Relaxed structures from a DFT study of the etch step (*O)3SiCl + Cl2(g) → (*O)2SiCl2 + *OCl (Cl2 breaking the Si-O back bond) on α-cristobalite SiO2(101) with 4.9 single silanols per nm²

They can include metastable forms, forms that only their symmetry keeps from distorting, and reference structures, such as a clean host or a free molecule. Many lattices were held, and may come from another functional. Learned potentials proposed many of the starting structures, and made any amorphous part.

A slab (3 Cl, 15 H, 63 O and 32 Si atoms), relaxed in r2SCAN+rVV10 with the first 40 atoms held:
113
Lattice="12.8567 0 0 -2.0524 12.6918 0 0 0 25" pbc="T T F"
H 7.08 2.814 6
H 3.353 5.987 6
H -0.375 9.16 6
H 8.755 12.333 6
H 1.73 0.184 6.474
H 10.859 3.357 6.474
H 7.132 6.53 6.474
H 3.405 9.703 6.474
O 5.86 1.102 7.332
O 2.133 4.275 7.332
O 11.262 7.448 7.332
O 7.535 10.621 7.332
Si 6.589 2.542 7.355
Si 2.862 5.715 7.355
Si -0.866 8.888 7.355
Si 8.264 12.061 7.355
Si 2.254 0.295 7.843
O 9.267 0.518 7.774
Si 11.383 3.467 7.843
O 5.539 3.691 7.774
Si 7.656 6.64 7.843
O 1.812 6.864 7.774
Si 3.929 9.813 7.843
O 10.941 10.037 7.774
O 0 2.816 7.898
O 9.129 5.989 7.898
O 5.402 9.162 7.898
O 1.675 12.335 7.898
Si 5.232 0.017 8.345
O 2.383 1.84 8.29
Si 1.505 3.19 8.345
O 11.512 5.013 8.29
Si 10.634 6.363 8.345
O 7.785 8.186 8.29
Si 6.907 9.536 8.345
O 4.058 11.358 8.29
O 7.806 2.577 8.414
O 4.078 5.75 8.414
O 0.351 8.923 8.414
O 9.481 12.096 8.414
Si 5.37 4.892 8.836
Si 9.101 1.717 8.868
O 10.408 2.67 8.865
O 6.679 5.84 8.869
Si 1.652 8.065 8.856
O 2.956 9.022 8.866
Si 10.776 11.239 8.851
O -0.768 12.184 8.868
O 1.509 3.82 9.826
O 10.701 7.017 9.817
O 6.979 10.142 9.83
O 5.305 0.628 9.856
O 5.071 4.269 10.288
O 8.896 1.188 10.391
O 1.477 7.507 10.361
O 10.531 10.689 10.35
O -0.001 2.153 11.213
Si 0.799 3.565 11.247
O 9.158 5.414 11.169
Si 4.638 0.496 11.317
Si 10.024 6.783 11.257
Si 6.373 9.806 11.273
O 5.682 8.353 11.355
O 5.194 10.96 11.413
O 1.962 11.705 11.44
O 3.454 1.591 11.481
O -0.219 4.77 11.569
O 9.036 8.017 11.579
O 7.111 3.803 11.836
Si 5.609 4.412 11.797
Si 9.347 1.459 11.927
Si 1.943 7.679 11.905
Si 11.065 10.904 11.863
O -0.288 10.342 11.963
O 3.441 7.115 12.114
O 10.783 0.786 12.213
Si 8.582 4.358 12.243
O 9.516 3.037 12.257
O 5.766 5.938 12.255
O -1.735 12.461 12.283
Si 12.345 1.149 12.389
O 1.949 3.568 12.388
O 11.155 6.739 12.41
Si 5.003 7.343 12.442
O 1.971 9.226 12.367
O 7.516 9.994 12.391
Si 1.229 10.649 12.417
O 5.669 0.852 12.54
Si 3.262 2.676 12.68
O 4.561 3.636 12.751
Si -0.377 5.863 12.762
O 0.901 6.854 12.818
Si 8.817 9.099 12.766
O 10.101 10.079 12.87
O 8.26 0.809 12.955
Cl 4.593 10.758 12.981
Si 6.824 0.979 13.659
O 8.64 5.172 13.658
O -0.267 1.871 13.831
O 1.298 11.361 13.888
O 5.184 7.855 13.965
H 0.651 1.887 14.142
O 2.948 1.913 14.086
H 3.278 1.012 14.202
H -0.636 4.182 14.21
O -0.545 5.143 14.196
H 8.766 7.411 14.213
O 8.477 8.333 14.158
H 6.082 8.057 14.257
H 8.397 4.668 14.442
Cl 6.768 2.777 14.661
H 1.041 10.844 14.656
Cl 4.444 12.5 15.311

A slab (3 Cl, 15 H, 63 O and 32 Si atoms), relaxed in r2SCAN+rVV10 with the first 40 atoms held:
113
Lattice="12.8567 0 0 -2.0524 12.6918 0 0 0 25" pbc="T T F"
H 7.08 2.814 6
H 3.353 5.987 6
H -0.375 9.16 6
H 8.755 12.333 6
H 1.73 0.184 6.474
H 10.859 3.357 6.474
H 7.132 6.53 6.474
H 3.405 9.703 6.474
O 5.86 1.102 7.332
O 2.133 4.275 7.332
O 11.262 7.448 7.332
O 7.535 10.621 7.332
Si 6.589 2.542 7.355
Si 2.862 5.715 7.355
Si -0.866 8.888 7.355
Si 8.264 12.061 7.355
Si 2.254 0.295 7.843
O 9.267 0.518 7.774
Si 11.383 3.467 7.843
O 5.539 3.691 7.774
Si 7.656 6.64 7.843
O 1.812 6.864 7.774
Si 3.929 9.813 7.843
O 10.941 10.037 7.774
O 0 2.816 7.898
O 9.129 5.989 7.898
O 5.402 9.162 7.898
O 1.675 12.335 7.898
Si 5.232 0.017 8.345
O 2.383 1.84 8.29
Si 1.505 3.19 8.345
O 11.512 5.013 8.29
Si 10.634 6.363 8.345
O 7.785 8.186 8.29
Si 6.907 9.536 8.345
O 4.058 11.358 8.29
O 7.806 2.577 8.414
O 4.078 5.75 8.414
O 0.351 8.923 8.414
O 9.481 12.096 8.414
Si 5.373 4.893 8.838
Si 9.102 1.717 8.868
O 10.408 2.67 8.864
O 6.679 5.844 8.867
Si 1.65 8.065 8.857
O 2.956 9.02 8.867
Si 10.776 11.238 8.851
O -0.769 12.185 8.868
O 1.512 3.82 9.826
O 10.695 7.043 9.804
O 6.971 10.143 9.829
O 5.292 0.62 9.862
O 5.104 4.282 10.302
O 10.531 10.682 10.347
O 8.905 1.183 10.389
O 1.459 7.501 10.359
O 9.157 5.411 11.114
O 0.001 2.154 11.219
Si 0.797 3.567 11.245
Si 9.99 6.797 11.228
Si 4.632 0.503 11.33
Si 6.347 9.825 11.268
O 5.638 8.381 11.357
O 5.177 10.989 11.395
O 3.459 1.614 11.49
O 1.937 11.719 11.465
O -0.227 4.775 11.551
O 8.99 8.016 11.562
Si 5.622 4.45 11.819
Si 9.354 1.463 11.925
O 7.131 3.868 11.902
Si 1.919 7.668 11.906
Si 11.055 10.893 11.863
O -0.299 10.33 11.976
O 3.414 7.101 12.113
O 10.788 0.791 12.228
O 9.545 3.045 12.223
Si 8.627 4.375 12.243
O 5.762 5.979 12.268
O -1.739 12.451 12.278
Si 12.353 1.145 12.395
O 1.942 3.589 12.392
O 11.127 6.767 12.38
Si 4.97 7.369 12.447
O 1.951 9.214 12.367
O 7.492 10.007 12.386
Si 1.216 10.643 12.432
O 5.668 0.862 12.547
Si 3.265 2.705 12.683
Si -0.424 5.872 12.728
O 4.56 3.67 12.756
O 0.877 6.831 12.822
Si 8.785 9.099 12.754
O 8.258 0.829 12.948
O 10.079 10.067 12.859
Cl 4.565 10.766 12.958
Si 6.826 1.009 13.667
O 8.757 5.153 13.678
O -0.223 1.857 13.836
O 1.295 11.324 13.915
O 5.12 7.888 13.97
H 0.697 1.818 14.14
O 2.935 1.957 14.093
O -0.767 5.133 14.135
O 8.447 8.327 14.143
H 9.566 4.958 14.171
H 8.65 7.381 14.168
H 3.347 1.102 14.271
H -0.448 4.23 14.254
H 6.009 8.097 14.282
Cl 6.782 2.789 14.658
H 1.08 10.78 14.677
Cl 4.464 12.498 15.304

A slab (3 Cl, 15 H, 63 O and 32 Si atoms), relaxed in r2SCAN+rVV10 with the first 40 atoms held:
113
Lattice="12.8567 0 0 -2.0524 12.6918 0 0 0 25" pbc="T T F"
H 7.08 2.814 6
H 3.353 5.987 6
H -0.375 9.16 6
H 8.755 12.333 6
H 1.73 0.184 6.474
H 10.859 3.357 6.474
H 7.132 6.53 6.474
H 3.405 9.703 6.474
O 5.86 1.102 7.332
O 2.133 4.275 7.332
O 11.262 7.448 7.332
O 7.535 10.621 7.332
Si 6.589 2.542 7.355
Si 2.862 5.715 7.355
Si -0.866 8.888 7.355
Si 8.264 12.061 7.355
Si 2.254 0.294 7.843
O 9.266 0.518 7.774
Si 11.383 3.467 7.843
O 5.539 3.691 7.774
Si 7.656 6.64 7.843
O 1.812 6.864 7.774
Si 3.929 9.813 7.843
O 10.942 10.037 7.774
O 0 2.816 7.898
O 9.129 5.989 7.898
O 5.402 9.162 7.898
O 1.675 12.335 7.898
Si 5.232 0.017 8.345
O 2.383 1.84 8.29
Si 1.505 3.19 8.345
O 11.512 5.013 8.29
Si 10.634 6.363 8.345
O 7.785 8.186 8.29
Si 6.907 9.536 8.345
O 4.058 11.358 8.29
O 7.806 2.577 8.414
O 4.078 5.75 8.414
O 0.351 8.923 8.414
O 9.48 12.096 8.414
Si 5.378 4.895 8.847
Si 10.778 11.24 8.849
Si 9.104 1.72 8.864
O 10.413 2.667 8.866
O 6.679 5.851 8.862
Si 1.645 8.064 8.853
O 2.95 9.021 8.864
O -0.769 12.188 8.868
O 1.55 3.879 9.792
O 10.789 6.968 9.818
O 5.203 0.622 9.858
O 6.938 10.102 9.874
O 5.189 4.308 10.338
O 1.405 7.499 10.345
O 10.533 10.689 10.34
O 8.891 1.203 10.386
O 9.137 5.394 11.147
O 0.195 2.131 11.171
Si 0.851 3.61 11.209
Si 10.062 6.72 11.22
Si 4.542 0.51 11.323
O 5.204 8.729 11.309
Si 6.37 9.848 11.366
O 1.729 11.783 11.441
O -0.242 4.75 11.522
O 9.143 7.993 11.476
O 3.586 1.762 11.675
Si 9.43 1.505 11.886
Si 5.634 4.664 11.855
Si 1.866 7.674 11.886
Si 11.033 10.871 11.866
O -0.351 10.233 12.013
O 5.894 11.269 11.982
O 10.905 0.877 12.051
O 5.787 6.256 12.076
O 3.328 7.033 12.082
O 9.536 3.075 12.208
O 7.087 4.027 12.169
Si 12.461 1.159 12.336
O 1.979 3.757 12.346
Si 8.642 4.407 12.335
O 1.982 9.238 12.3
O -1.689 12.429 12.284
O 5.837 0.557 12.378
O 11.126 6.666 12.428
Si 4.831 7.536 12.359
Si 1.16 10.624 12.427
O 7.406 9.386 12.51
Si -0.4 5.813 12.743
Si 3.302 2.943 12.773
O 4.516 4.013 12.83
O 0.835 6.854 12.825
Si 8.913 8.894 12.793
O 9.994 10.097 12.823
O 8.451 0.854 13.005
Si 6.203 11.992 13.4
Cl 5.675 1.458 13.781
O -0.171 1.906 13.77
O 8.888 5.12 13.787
O 4.937 8.023 13.897
O 1.277 11.26 13.918
H 0.747 1.922 14.093
O -0.678 5.029 14.138
H 9.789 5.042 14.136
O 2.806 2.313 14.2
H -0.442 4.091 14.178
H 8.802 7.145 14.172
O 8.974 8.098 14.192
H 5.759 8.42 14.201
Cl 7.889 11.572 14.478
H 3.343 1.605 14.571
H 1.275 10.658 14.666
Cl 4.75 11.412 14.694
